Relaxed structures: Mn6FeGaN2

In Mn6FeGaN2, one N atom in 8 was replaced by O or P. All runs used one cell of 40 atoms, in which the atoms and the lattice relaxed.

O substituting for N in Mn6FeGaN2 (Fm-3m), 1 in 8, spin-polarized, relaxed in r2SCAN:
{"group": "P-43m", "cell": {"a": 7.875}, "sites": [["Fe", "4e", 0.2495, 0.2495, 0.2495], ["Ga", "4e", 0.2506, 0.2506, 0.7494], ["Mn", "6f", 0, 0, 0.254], ["Mn", "6g", 0.2498, 0.5, 0.5], ["Mn", "12h", 0, 0.2503, 0.5], ["N", "1b", 0.5, 0.5, 0.5], ["N", "3c", 0, 0.5, 0.5], ["N", "3d", 0, 0, 0.5], ["O", "1a", 0, 0, 0]]}

O substituting for N in Mn6FeGaN2 (Fm-3m), 1 in 8, spin-polarized, relaxed in PBEsol:
{"group": "P-43m", "cell": {"a": 7.382}, "sites": [["Fe", "4e", 0.2504, 0.2504, 0.2504], ["Ga", "4e", 0.2502, 0.2502, 0.7498], ["Mn", "6f", 0, 0, 0.2519], ["Mn", "6g", 0.25, 0.5, 0.5], ["Mn", "12h", 0, 0.2501, 0.5], ["N", "1b", 0.5, 0.5, 0.5], ["N", "3c", 0, 0.5, 0.5], ["N", "3d", 0, 0, 0.5], ["O", "1a", 0, 0, 0]]}

P substituting for N in Mn6FeGaN2 (Fm-3m), 1 in 8, spin-polarized, relaxed in r2SCAN:
{"group": "R3", "cell": {"a": 11.337, "c": 13.35}, "sites": [["Fe", "3a", 0, 0, 0.9816], ["Fe", "9b", 0.01, 0.5075, 0.0005], ["Ga", "3a", 0, 0, 0.5034], ["Ga", "9b", 0.1716, 0.3442, 0.8339], ["Mn", "9b", 0.0014, 0.7536, 0.9949], ["Mn", "9b", 0.0026, 0.7509, 0.4957], ["Mn", "9b", 0.0584, 0.896, 0.6726], ["Mn", "9b", 0.0738, 0.402, 0.6717], ["Mn", "9b", 0.0766, 0.9126, 0.1624], ["Mn", "9b", 0.1058, 0.4226, 0.1777], ["Mn", "9b", 0.1659, 0.0793, 0.3318], ["Mn", "9b", 0.1901, 0.4554, 0.4899], ["N", "3a", 0, 0, 0.2485], ["N", "9b", 0.0002, 0.5007, 0.7483], ["N", "9b", 0.0125, 0.5054, 0.2528], ["P", "3a", 0, 0, 0.7998]]}

P substituting for N in Mn6FeGaN2 (Fm-3m), 1 in 8, spin-polarized, relaxed in PBEsol (doubtful):
{"group": "R3", "cell": {"a": 10.729, "c": 12.56}, "sites": [["Fe", "3a", 0, 0, 0.9904], ["Fe", "9b", 0.0191, 0.5221, 0.9937], ["Ga", "3a", 0, 0, 0.503], ["Ga", "9b", 0.169, 0.8235, 0.835], ["Mn", "9b", 0.0007, 0.7593, 0.9925], ["Mn", "9b", 0.0018, 0.7426, 0.4975], ["Mn", "9b", 0.0422, 0.8829, 0.6722], ["Mn", "9b", 0.0485, 0.3758, 0.6789], ["Mn", "9b", 0.0788, 0.1621, 0.1594], ["Mn", "9b", 0.1172, 0.4248, 0.1861], ["Mn", "9b", 0.1642, 0.0877, 0.332], ["Mn", "9b", 0.183, 0.4422, 0.477], ["N", "3a", 0, 0, 0.2461], ["N", "9b", 0.0007, 0.5014, 0.7472], ["N", "9b", 0.0127, 0.5007, 0.255], ["P", "3a", 0, 0, 0.8108]]}
